Relaxed structures from a DFT study of these cases:
- bis(ethylcyclopentadienyl)ruthenium adsorbed on a full inhibitor layer of CF3COOH (bound by CF3COOH → C2O2F3* + ½ H2; 6.1 per nm²) on bare Cu(111)
- bis(ethylcyclopentadienyl)ruthenium adsorbed on a full inhibitor layer of CF3COOH (bound by CF3COOH → C2O2F3* + ½ H2; 6.1 per nm²), less one molecule per cell, on bare Cu(111)
- the reaction Ru(EtCp)2 → C14H17Ru* + H* (by C-H scission; Ru(EtCp)2 = bis(ethylcyclopentadienyl)ruthenium) at a full inhibitor layer of CF3COOH (bound by CF3COOH → C2O2F3* + ½ H2; 6.1 per nm²), less one molecule per cell, on bare Cu(111)
- the reaction Ru(EtCp)2 → Ru(EtCp)* + EtCp* (Ru(EtCp)2 = bis(ethylcyclopentadienyl)ruthenium) at a full inhibitor layer of CF3COOH (bound by CF3COOH → C2O2F3* + ½ H2; 6.1 per nm²), less one molecule per cell, on bare Cu(111)

They can include metastable forms and reference structures, such as a clean host or a free molecule. Learned potentials proposed many of the starting structures, and made any amorphous part.

A slab (C32Cu108F27H18O18Ru), relaxed in r2SCAN+rVV10 with the first 54 atoms held:
204
Lattice="13.0813 0 0 -6.5407 11.3288 0 0 0 32.5" pbc="T T F"
Cu 2.907 0 6
Cu 7.267 0 6
Cu 11.628 0 6
Cu 0.727 1.259 6
Cu 5.087 1.259 6
Cu 9.448 1.259 6
Cu -1.454 2.518 6
Cu 2.907 2.518 6
Cu 7.267 2.518 6
Cu 0.727 3.776 6
Cu 5.087 3.776 6
Cu 9.448 3.776 6
Cu -1.454 5.035 6
Cu 2.907 5.035 6
Cu 7.267 5.035 6
Cu -3.634 6.294 6
Cu 0.727 6.294 6
Cu 5.087 6.294 6
Cu -1.454 7.553 6
Cu 2.907 7.553 6
Cu 7.267 7.553 6
Cu -3.634 8.811 6
Cu 0.727 8.811 6
Cu 5.087 8.811 6
Cu -5.814 10.07 6
Cu -1.453 10.07 6
Cu 2.907 10.07 6
Cu 1.454 0 8.056
Cu 5.814 0 8.056
Cu 10.174 0 8.056
Cu -0.727 1.259 8.056
Cu 3.634 1.259 8.056
Cu 7.994 1.259 8.056
Cu 1.454 2.518 8.056
Cu 5.814 2.518 8.056
Cu 10.174 2.518 8.056
Cu -0.727 3.776 8.056
Cu 3.634 3.776 8.056
Cu 7.994 3.776 8.056
Cu -2.907 5.035 8.056
Cu 1.454 5.035 8.056
Cu 5.814 5.035 8.056
Cu -0.727 6.294 8.056
Cu 3.634 6.294 8.056
Cu 7.994 6.294 8.056
Cu -2.907 7.553 8.056
Cu 1.454 7.553 8.056
Cu 5.814 7.553 8.056
Cu -5.087 8.811 8.056
Cu -0.727 8.811 8.056
Cu 3.634 8.811 8.056
Cu -2.907 10.07 8.056
Cu 1.454 10.07 8.056
Cu 5.814 10.07 8.056
Cu 2.166 3.784 10.036
Cu 6.529 1.222 10.101
Cu 2.164 1.255 10.091
Cu -0.02 2.465 10.107
Cu 4.377 2.521 10.069
Cu 8.722 2.475 10.078
Cu 10.912 3.741 10.094
Cu 6.504 3.754 10.079
Cu -0.033 5.039 10.091
Cu 4.352 5.008 10.108
Cu 8.692 5.014 10.065
Cu -2.188 6.266 10.073
Cu 2.178 6.29 10.129
Cu 6.524 6.294 10.103
Cu 0.016 7.543 10.095
Cu 4.357 7.542 10.149
Cu 8.693 7.554 10.092
Cu -2.204 8.797 10.065
Cu -4.385 10.04 10.123
Cu 0.028 10.042 10.115
Cu -2.187 11.326 10.059
Cu 10.894 1.225 10.168
Cu 2.185 8.804 10.183
Cu 6.518 8.802 10.188
Cu 4.353 10.053 10.204
Cu 2.166 11.3 10.17
Cu 6.538 11.318 10.173
Cu 7.252 2.495 12.038
Cu 2.932 2.56 11.978
Cu 0.688 3.776 12.006
Cu 9.417 3.758 12.039
Cu 9.432 6.258 12.037
Cu -1.482 7.533 12.036
Cu -1.48 10.041 12.017
Cu 5.045 1.296 12.067
Cu 2.87 5.004 12.108
Cu 7.304 4.962 12.055
Cu 0.687 6.229 12.139
Cu 5.058 6.231 12.112
Cu -3.612 11.319 12.06
Cu 0.814 1.31 12.248
Cu 9.418 1.28 12.167
Cu -1.442 2.529 12.185
Cu -1.527 5.046 12.165
Cu 2.902 7.502 12.18
Cu 7.306 7.506 12.184
Cu -3.584 8.79 12.169
Cu 0.671 8.764 12.207
Cu -5.766 10.068 12.204
Cu 0.625 11.323 12.227
Cu 5.122 11.322 12.232
Cu 5.099 8.756 12.274
Cu 2.867 10.073 12.262
O 5.935 5.051 13.523
O 2.986 3.416 13.782
O 4.618 1.067 13.984
O 9.23 1.278 14.108
O -1.311 2.833 14.134
O -2.001 4.975 14.138
O 0.556 6.163 14.109
O 7.758 7.247 14.126
O 3.043 7.382 14.133
O 0.23 8.395 14.118
O -3.461 8.521 14.142
O 11.941 0.04 14.187
O -5.727 10.257 14.169
O 2.705 10.36 14.235
O -0.009 11.241 14.195
O 1.446 1.836 14.259
O 5.014 8.455 14.282
C 5.447 0.361 14.614
C 2.282 2.698 14.56
C 9.145 0.182 14.711
F 6.855 2.741 14.713
C -1.681 3.893 14.681
C 0.324 7.265 14.651
C -4.39 7.882 14.68
C 6.415 10.876 14.721
C 6.02 4.923 14.777
C 4.004 7.894 14.751
F 8.335 4.321 14.874
C 7.112 3.945 15.257
O 5.272 5.45 15.603
C 2.568 3.002 16.046
C 5.045 0.027 16.072
F 3.725 0.133 16.233
C 8.868 0.303 16.233
C -1.72 3.807 16.224
C 0.024 7.247 16.164
C -4.411 7.817 16.224
F 3.898 2.89 16.281
F 2.23 4.272 16.314
F -1.291 7.428 16.339
C 3.848 7.836 16.293
C 6.515 11.054 16.254
F -1.134 10.127 16.409
F 8.321 1.486 16.53
F -0.435 0.937 16.62
F 10.563 2.814 16.613
F 7.108 3.822 16.585
F 8.961 6.565 16.622
F -0.482 3.55 16.68
F 0.36 6.084 16.73
F 3.044 6.815 16.65
F 7.447 8.099 16.679
F 1.49 10.69 16.656
F -5.318 10.881 16.687
F -2.149 4.925 16.797
F 0.668 8.217 16.81
F -3.551 8.652 16.787
F 3.3 8.952 16.752
F 10.008 0.202 16.925
F 5.636 0.892 16.919
F 1.938 2.21 16.893
F 5.008 7.667 16.937
F 5.737 10.156 16.874
Cu 4.989 5.04 17.42
H 3.51 4.893 18.404
H 0.543 4.273 18.691
H 1.329 6.976 19.012
H 6.403 6.979 18.994
H 4.206 2.348 19.08
H -1.165 6.667 19.096
C 4.309 4.609 19.164
H 3.932 7.359 19.433
H -0.705 8.35 19.354
C 4.337 3.242 19.669
C 0.723 4.321 19.754
C -0.649 7.346 19.778
H 6.092 8.522 19.787
C 6.038 7.44 19.915
C 0.807 6.918 19.971
C 4.604 6.993 20.215
C 4.497 5.508 20.3
H 0.742 2.169 20.352
C 0.912 5.528 20.51
C 0.826 3.207 20.634
Ru 2.716 4.314 20.633
H 1.318 7.608 20.649
H 6.713 7.149 20.723
H -1.188 7.34 20.728
C 4.635 3.31 21.054
H 4.263 7.435 21.155
C 4.729 4.684 21.437
H 4.76 2.464 21.711
C 1.092 3.709 21.945
C 1.129 5.137 21.868
H 4.94 5.046 22.432
H 1.31 5.813 22.691
H 1.23 3.117 22.836

A slab (C32Cu108F27H18O18Ru), relaxed in r2SCAN+rVV10 with the first 54 atoms held:
204
Lattice="13.0813 0 0 -6.5407 11.3288 0 0 0 32.5" pbc="T T F"
Cu 2.907 0 6
Cu 7.267 0 6
Cu 11.628 0 6
Cu 0.727 1.259 6
Cu 5.087 1.259 6
Cu 9.448 1.259 6
Cu -1.454 2.518 6
Cu 2.907 2.518 6
Cu 7.267 2.518 6
Cu 0.727 3.776 6
Cu 5.087 3.776 6
Cu 9.448 3.776 6
Cu -1.454 5.035 6
Cu 2.907 5.035 6
Cu 7.267 5.035 6
Cu -3.634 6.294 6
Cu 0.727 6.294 6
Cu 5.087 6.294 6
Cu -1.454 7.553 6
Cu 2.907 7.553 6
Cu 7.267 7.553 6
Cu -3.634 8.811 6
Cu 0.727 8.811 6
Cu 5.087 8.811 6
Cu -5.814 10.07 6
Cu -1.453 10.07 6
Cu 2.907 10.07 6
Cu 1.454 0 8.056
Cu 5.814 0 8.056
Cu 10.174 0 8.056
Cu -0.727 1.259 8.056
Cu 3.634 1.259 8.056
Cu 7.994 1.259 8.056
Cu 1.454 2.518 8.056
Cu 5.814 2.518 8.056
Cu 10.174 2.518 8.056
Cu -0.727 3.776 8.056
Cu 3.634 3.776 8.056
Cu 7.994 3.776 8.056
Cu -2.907 5.035 8.056
Cu 1.454 5.035 8.056
Cu 5.814 5.035 8.056
Cu -0.727 6.294 8.056
Cu 3.634 6.294 8.056
Cu 7.994 6.294 8.056
Cu -2.907 7.553 8.056
Cu 1.454 7.553 8.056
Cu 5.814 7.553 8.056
Cu -5.087 8.811 8.056
Cu -0.727 8.811 8.056
Cu 3.634 8.811 8.056
Cu -2.907 10.07 8.056
Cu 1.454 10.07 8.056
Cu 5.814 10.07 8.056
Cu 8.719 0.009 10.118
Cu 6.538 1.241 10.131
Cu 10.863 1.241 10.089
Cu 2.18 1.254 10.079
Cu -0.017 2.498 10.051
Cu 8.716 2.482 10.107
Cu 6.525 3.738 10.1
Cu 10.87 3.749 10.081
Cu 2.197 3.759 10.105
Cu 0.008 5.041 10.076
Cu 8.717 4.999 10.074
Cu -2.186 6.281 10.057
Cu 6.525 6.304 10.118
Cu 0.013 7.542 10.103
Cu 4.353 7.535 10.145
Cu 8.693 7.548 10.113
Cu -2.209 8.809 10.077
Cu 2.158 8.777 10.11
Cu -4.405 10.039 10.122
Cu 0.026 10.058 10.121
Cu 4.359 10.053 10.106
Cu -2.179 11.327 10.079
Cu 6.512 11.297 10.095
Cu 4.355 2.5 10.174
Cu 4.357 5.014 10.153
Cu 2.18 6.262 10.159
Cu 6.522 8.794 10.201
Cu 0.709 1.273 12.03
Cu 0.678 3.742 12.045
Cu 7.305 5.018 12.032
Cu -1.506 7.514 12.036
Cu 2.871 10.042 12.042
Cu 11.519 0.051 12.094
Cu -1.442 2.531 12.058
Cu 7.322 2.482 12.128
Cu 9.468 3.743 12.137
Cu -1.483 5.002 12.068
Cu 9.459 6.249 12.059
Cu 2.865 7.525 12.143
Cu -1.475 10.047 12.053
Cu -3.642 11.308 12.056
Cu 5.085 1.192 12.191
Cu 2.869 2.455 12.191
Cu 5.144 3.717 12.189
Cu 2.879 4.969 12.197
Cu 0.656 6.235 12.175
Cu 5.101 6.267 12.164
Cu 7.305 7.536 12.25
Cu -3.611 8.809 12.168
Cu 0.661 8.791 12.21
Cu 5.058 8.833 12.216
Cu -5.845 10.134 12.222
Cu 0.778 11.314 12.153
O 8.936 2.858 13.84
O 11.643 0.527 13.995
O 7.344 0.172 14.102
O 5.19 0.84 14.134
O 5.611 3.873 14.133
O 5.28 6.103 14.124
O 0.269 6.339 14.119
O 2.868 7.702 14.073
O -3.569 8.858 14.143
O -6.004 10.769 14.149
O 2.548 2.502 14.158
O 2.734 4.749 14.163
O 7.606 7.658 14.225
O 0.126 8.591 14.154
O 4.736 8.953 14.176
C 12.664 0.11 14.6
C 6.265 0.468 14.661
C 2.577 3.632 14.7
C 5.566 5.016 14.654
F 9.58 5.383 14.651
C 0.091 7.449 14.668
C -4.533 8.312 14.725
C 3.75 8.36 14.668
C 9.286 3.021 15.047
F -1.718 4.19 14.998
C 10.07 4.334 15.342
O 9.083 2.244 15.983
C 12.731 0.499 16.095
C 6.002 5.064 16.131
C -0.342 7.373 16.15
C 6.213 0.403 16.204
C 2.321 3.648 16.225
F 7.324 4.757 16.178
F -1.688 7.215 16.173
C 3.501 8.544 16.178
F -0.96 1.687 16.294
C -4.575 8.447 16.267
F 2.896 9.728 16.34
F 0.995 3.514 16.433
F 0.907 0.601 16.521
F 10.023 4.657 16.632
F -1.387 11.026 16.606
F 6.078 1.656 16.69
F 5.844 6.255 16.682
F 2.694 7.589 16.652
F 7.307 8.865 16.669
F -3.656 9.289 16.725
F 0.766 11.206 16.74
F 2.938 2.639 16.842
F 2.705 4.791 16.785
F 0.186 6.321 16.776
F 8.728 7.239 16.834
F -0.047 8.472 16.83
F 5.558 10.927 16.84
F 5.356 4.162 16.872
F 4.622 8.531 16.886
H -1.135 3.61 17.757
Cu 9.536 2.106 17.94
H 7.494 3.165 17.89
O 9.835 0.324 18.517
H 8.188 5.671 18.603
C -1.337 3.8 18.799
H -1.94 5.955 18.796
C 7.808 3.477 18.877
H 12.144 0.917 19.063
H 0.553 1.795 19.126
H 5.209 1.923 19.196
F 2.885 9.061 19.21
H 7.425 0.726 19.254
C 8.092 4.825 19.266
C -1.723 5.056 19.353
F 4.977 9.559 19.532
C 9.966 0.014 19.745
C -0.354 1.579 19.705
C -1.049 2.891 19.87
Ru 9.807 3.669 19.897
C 3.717 9.826 19.927
H 5.121 0.407 20.095
C 7.09 1.309 20.115
C 5.557 1.407 20.092
C 7.671 2.68 20.069
O 9.935 0.713 20.748
C 8.196 4.843 20.692
C -1.75 4.901 20.775
H -6.003 11.278 20.79
H 7.427 0.792 21.012
C 0.021 0.884 21.006
H 5.185 1.949 20.963
C -1.381 3.555 21.083
C 7.98 3.514 21.174
F 3.61 9.45 21.207
H 8.398 5.713 21.297
H -2.006 5.666 21.492
H 12.217 0.65 21.597
H 0.689 1.508 21.604
H -1.315 3.127 22.071
H 7.993 3.2 22.206

A slab (C30Cu108F24H18O16Ru), relaxed in r2SCAN+rVV10 with the first 54 atoms held:
197
Lattice="13.0813 0 0 -6.5407 11.3288 0 0 0 30" pbc="T T F"
Cu 2.907 0 6
Cu 7.267 0 6
Cu 11.628 0 6
Cu 0.727 1.259 6
Cu 5.087 1.259 6
Cu 9.448 1.259 6
Cu -1.454 2.518 6
Cu 2.907 2.518 6
Cu 7.267 2.518 6
Cu 0.727 3.776 6
Cu 5.087 3.776 6
Cu 9.448 3.776 6
Cu -1.454 5.035 6
Cu 2.907 5.035 6
Cu 7.267 5.035 6
Cu -3.634 6.294 6
Cu 0.727 6.294 6
Cu 5.087 6.294 6
Cu -1.454 7.553 6
Cu 2.907 7.553 6
Cu 7.267 7.553 6
Cu -3.634 8.811 6
Cu 0.727 8.811 6
Cu 5.087 8.811 6
Cu -5.814 10.07 6
Cu -1.453 10.07 6
Cu 2.907 10.07 6
Cu 1.454 0 8.056
Cu 5.814 0 8.056
Cu 10.174 0 8.056
Cu -0.727 1.259 8.056
Cu 3.634 1.259 8.056
Cu 7.994 1.259 8.056
Cu 1.454 2.518 8.056
Cu 5.814 2.518 8.056
Cu 10.174 2.518 8.056
Cu -0.727 3.776 8.056
Cu 3.634 3.776 8.056
Cu 7.994 3.776 8.056
Cu -2.907 5.035 8.056
Cu 1.454 5.035 8.056
Cu 5.814 5.035 8.056
Cu -0.727 6.294 8.056
Cu 3.634 6.294 8.056
Cu 7.994 6.294 8.056
Cu -2.907 7.553 8.056
Cu 1.454 7.553 8.056
Cu 5.814 7.553 8.056
Cu -5.087 8.811 8.056
Cu -0.727 8.811 8.056
Cu 3.634 8.811 8.056
Cu -2.907 10.07 8.056
Cu 1.454 10.07 8.056
Cu 5.814 10.07 8.056
Cu 6.549 1.244 10.112
Cu 2.154 1.254 10.115
Cu 10.883 1.262 10.107
Cu -0.006 2.492 10.128
Cu 4.349 2.514 10.088
Cu 8.694 2.477 10.127
Cu 2.177 3.754 10.123
Cu 6.526 3.763 10.135
Cu 10.892 3.755 10.073
Cu 0.001 5.01 10.13
Cu 4.354 5.04 10.092
Cu 8.691 5.02 10.083
Cu -2.169 6.253 10.089
Cu 6.532 6.266 10.089
Cu 0.012 7.537 10.107
Cu 4.319 7.543 10.088
Cu 8.722 7.533 10.058
Cu -2.168 8.815 10.095
Cu 6.522 8.809 10.097
Cu -4.388 10.042 10.088
Cu 4.334 10.042 10.099
Cu -0.003 10.054 10.146
Cu -2.185 11.307 10.066
Cu 6.543 11.307 10.1
Cu 2.158 6.274 10.155
Cu 2.163 8.803 10.174
Cu 2.169 11.308 10.155
Cu 5.057 1.235 12.037
Cu 9.396 3.785 12.042
Cu 7.324 7.537 12.045
Cu -3.661 11.266 12.044
Cu 5.08 11.309 12.045
Cu 11.595 2.522 12.131
Cu 0.786 3.733 12.143
Cu 5.057 3.791 12.121
Cu -1.522 5.013 12.142
Cu 2.921 5.015 12.138
Cu 5.115 6.319 12.074
Cu 9.449 6.288 12.087
Cu -1.498 7.522 12.067
Cu -3.638 8.761 12.089
Cu 5.095 8.805 12.105
Cu 0.677 1.199 12.187
Cu 9.446 1.284 12.194
Cu 2.912 2.399 12.156
Cu 7.207 2.528 12.198
Cu 7.278 5.068 12.192
Cu 0.661 6.25 12.199
Cu 2.862 7.507 12.186
Cu 0.674 8.785 12.194
Cu -1.527 10.049 12.172
Cu 7.275 10.008 12.2
Cu 2.922 10.055 12.201
Cu 0.702 11.326 12.17
O 5.299 7.531 13.807
O -1.508 3.738 13.872
O 4.089 4.398 13.923
O 7.021 0.05 14.125
O 0.72 3.721 14.144
H -4.012 7.561 14.122
O 3.286 10.252 14.145
O -1.635 10.606 14.084
O 0.443 0.969 14.164
O 9.704 1.176 14.158
O 3.207 2.344 14.159
O 7.002 2.792 14.163
O 7.425 5.004 14.19
O 0.333 6.399 14.17
O 3.1 7.354 14.211
O 0.527 8.636 14.164
O -5.63 10.095 14.195
C 3.624 3.425 14.6
C -0.439 3.749 14.57
C 4.277 7.464 14.567
C -0.597 11.04 14.647
C 9.814 0.053 14.694
C 7.32 3.87 14.712
C 0.436 7.52 14.718
C -5.759 11.227 14.717
H -2.781 6.67 15.046
C -3.419 7.559 15.058
H -2.791 8.454 15.059
C 3.615 3.67 16.123
C -0.688 3.809 16.089
H 8.037 6.666 16.128
C 4.633 7.525 16.063
H 8.028 8.411 16.145
C 1.206 0 16.202
C 10.078 0.038 16.216
C 7.765 3.764 16.191
F 9.11 3.845 16.197
C 8.674 7.541 16.226
F -3.991 11.25 16.239
C -0.719 11.229 16.172
C 0.403 7.537 16.266
F 5.34 8.636 16.304
F 11.419 0.049 16.395
F 5.14 1.034 16.41
F 3.023 4.837 16.385
F -1.38 4.921 16.379
F 5.403 6.473 16.371
F -1.419 2.76 16.472
F 4.883 3.744 16.564
F 7.407 2.619 16.747
F -0.873 7.548 16.683
F 1.002 8.623 16.747
F -1.395 10.222 16.729
F 0.835 1.143 16.759
F 9.575 1.096 16.834
F 2.996 2.712 16.791
F 0.44 3.819 16.783
F 0.996 6.462 16.777
F 3.065 10.268 16.794
F 0.465 11.319 16.765
F 3.569 7.518 16.851
F -5.819 10.328 16.943
F 7.298 4.757 16.953
C -3.736 7.535 17.56
H 9.62 5.361 18.007
H -3.507 9.709 18.021
C -3.319 6.387 18.305
C -3.349 8.686 18.318
H 5.841 6.15 18.768
H 5.808 8.844 18.807
H 6.413 11.101 19.439
C -2.679 6.825 19.5
C 6.26 6.779 19.537
Ru 8.324 7.516 19.514
C -2.695 8.252 19.508
C 6.243 8.207 19.561
H -4.926 10.909 19.611
C -5.85 11.101 20.16
H -2.255 6.19 20.262
H -2.276 8.89 20.271
H 0.751 0.771 20.594
C 6.929 6.328 20.712
C 6.896 8.65 20.755
H 7.105 5.3 20.986
C 7.024 10.057 21.249
C 7.321 7.479 21.459
H 6.115 10.298 21.813
H -5.235 10.099 21.968
H 7.846 7.477 22.402

A slab (C30Cu108F24H18O16Ru), relaxed in r2SCAN+rVV10 with the first 54 atoms held:
197
Lattice="13.0813 0 0 -6.5407 11.3288 0 0 0 30" pbc="T T F"
Cu 2.907 0 6
Cu 7.267 0 6
Cu 11.628 0 6
Cu 0.727 1.259 6
Cu 5.087 1.259 6
Cu 9.448 1.259 6
Cu -1.454 2.518 6
Cu 2.907 2.518 6
Cu 7.267 2.518 6
Cu 0.727 3.776 6
Cu 5.087 3.776 6
Cu 9.448 3.776 6
Cu -1.454 5.035 6
Cu 2.907 5.035 6
Cu 7.267 5.035 6
Cu -3.634 6.294 6
Cu 0.727 6.294 6
Cu 5.087 6.294 6
Cu -1.454 7.553 6
Cu 2.907 7.553 6
Cu 7.267 7.553 6
Cu -3.634 8.811 6
Cu 0.727 8.811 6
Cu 5.087 8.811 6
Cu -5.814 10.07 6
Cu -1.453 10.07 6
Cu 2.907 10.07 6
Cu 1.454 0 8.056
Cu 5.814 0 8.056
Cu 10.174 0 8.056
Cu -0.727 1.259 8.056
Cu 3.634 1.259 8.056
Cu 7.994 1.259 8.056
Cu 1.454 2.518 8.056
Cu 5.814 2.518 8.056
Cu 10.174 2.518 8.056
Cu -0.727 3.776 8.056
Cu 3.634 3.776 8.056
Cu 7.994 3.776 8.056
Cu -2.907 5.035 8.056
Cu 1.454 5.035 8.056
Cu 5.814 5.035 8.056
Cu -0.727 6.294 8.056
Cu 3.634 6.294 8.056
Cu 7.994 6.294 8.056
Cu -2.907 7.553 8.056
Cu 1.454 7.553 8.056
Cu 5.814 7.553 8.056
Cu -5.087 8.811 8.056
Cu -0.727 8.811 8.056
Cu 3.634 8.811 8.056
Cu -2.907 10.07 8.056
Cu 1.454 10.07 8.056
Cu 5.814 10.07 8.056
Cu 6.535 1.246 10.129
Cu 2.147 1.252 10.112
Cu 10.896 1.252 10.117
Cu -0.004 2.496 10.127
Cu 4.356 2.491 10.118
Cu 8.688 2.489 10.113
Cu 2.178 3.752 10.125
Cu 6.523 3.767 10.132
Cu 10.892 3.755 10.069
Cu 0.002 5.013 10.133
Cu 4.35 5.031 10.091
Cu 8.688 5.027 10.081
Cu -2.169 6.254 10.09
Cu 6.528 6.264 10.091
Cu 0.012 7.536 10.107
Cu 4.317 7.536 10.083
Cu 8.723 7.535 10.056
Cu -2.169 8.816 10.089
Cu 6.527 8.805 10.089
Cu -4.392 10.043 10.078
Cu 4.35 10.041 10.092
Cu 0.002 10.058 10.135
Cu -2.188 11.316 10.07
Cu 2.179 11.32 10.126
Cu 6.522 11.304 10.129
Cu 2.16 6.272 10.163
Cu 2.159 8.801 10.163
Cu 9.394 3.808 12.035
Cu 7.329 7.53 12.042
Cu -3.686 11.258 12.033
Cu 5.055 1.199 12.122
Cu 11.594 2.538 12.12
Cu 0.777 3.741 12.147
Cu 5.051 3.783 12.121
Cu -1.518 5.027 12.143
Cu 2.919 5.023 12.147
Cu -3.631 6.298 12.089
Cu 5.108 6.301 12.079
Cu -1.496 7.534 12.068
Cu -3.63 8.77 12.086
Cu 5.11 8.761 12.08
Cu -1.518 10.039 12.142
Cu 2.919 10.042 12.146
Cu 0.779 11.322 12.146
Cu 5.053 11.283 12.12
Cu 0.658 1.201 12.187
Cu 9.435 1.339 12.158
Cu 2.895 2.399 12.152
Cu 7.196 2.533 12.189
Cu 7.273 5.065 12.198
Cu 0.668 6.263 12.201
Cu 2.859 7.535 12.193
Cu 0.668 8.8 12.204
Cu 7.275 9.996 12.19
O 5.306 7.539 13.817
O -1.528 3.797 13.878
O 3.981 4.456 13.927
O 4.012 10.617 13.918
O -1.519 11.295 13.875
O 7.249 0.004 14.149
O 3.151 2.379 14.149
H -4.022 7.473 14.125
O 0.396 0.958 14.165
O 9.699 1.354 14.16
O 6.931 2.771 14.165
O 0.699 3.724 14.151
O 7.433 4.966 14.197
O 0.389 6.406 14.176
O 3.099 7.538 14.226
O 0.388 8.652 14.183
O -5.646 10.09 14.183
C 10.11 0.272 14.598
C 3.552 3.461 14.597
C -0.46 3.767 14.576
C 4.285 7.534 14.578
C -0.451 11.3 14.573
C 7.292 3.836 14.718
C 0.397 7.528 14.73
C -5.784 11.218 14.71
H -2.792 8.38 15.035
H -2.785 6.599 15.059
C -3.424 7.487 15.056
C 10.135 0.038 16.122
C 3.584 3.668 16.125
C -0.712 3.781 16.095
C 4.645 7.514 16.075
H 8.031 8.37 16.129
C -0.703 11.258 16.091
C 7.742 3.719 16.195
F 9.085 3.801 16.207
H 8.035 6.625 16.155
C 8.675 7.5 16.23
C -5.336 11.318 16.187
F -3.991 11.259 16.197
F 5.376 6.422 16.333
C 0.378 7.52 16.279
F -1.438 2.71 16.439
F 3.01 4.829 16.439
F -1.415 4.875 16.421
F 5.393 8.586 16.364
F -1.402 10.153 16.391
F 3.013 10.201 16.41
F 5.107 0.989 16.457
F 4.866 3.718 16.532
F 4.873 11.302 16.536
F 7.384 2.566 16.741
F -0.892 7.516 16.711
F 9.529 1 16.797
F 0.828 1.122 16.759
F 2.978 2.695 16.784
F 0.411 3.775 16.797
F 0.98 6.437 16.762
F 0.98 8.596 16.777
F 0.419 11.252 16.793
F 3.582 7.512 16.865
F -5.789 10.305 16.931
F 7.272 4.705 16.965
C -3.728 7.522 17.56
H -3.439 9.703 17.95
H 9.573 5.356 18.072
C -3.336 6.386 18.338
C -3.305 8.686 18.278
H 5.824 6.32 18.746
H 5.887 9.014 18.796
C -2.678 6.846 19.516
C 6.257 6.931 19.522
Ru 8.344 7.589 19.513
C -2.657 8.273 19.478
H -4.844 10.967 19.543
H 6.5 11.243 19.456
C 6.292 8.359 19.552
C -5.728 11.206 20.135
H -2.217 8.922 20.219
H -2.266 6.225 20.296
H 0.941 0.875 20.558
C 6.9 6.452 20.701
C 6.955 8.774 20.75
H 7.036 5.417 20.972
C 7.149 10.175 21.238
C 7.331 7.585 21.453
H 6.269 10.451 21.833
H -5.084 10.189 21.927
H 7.85 7.56 22.399
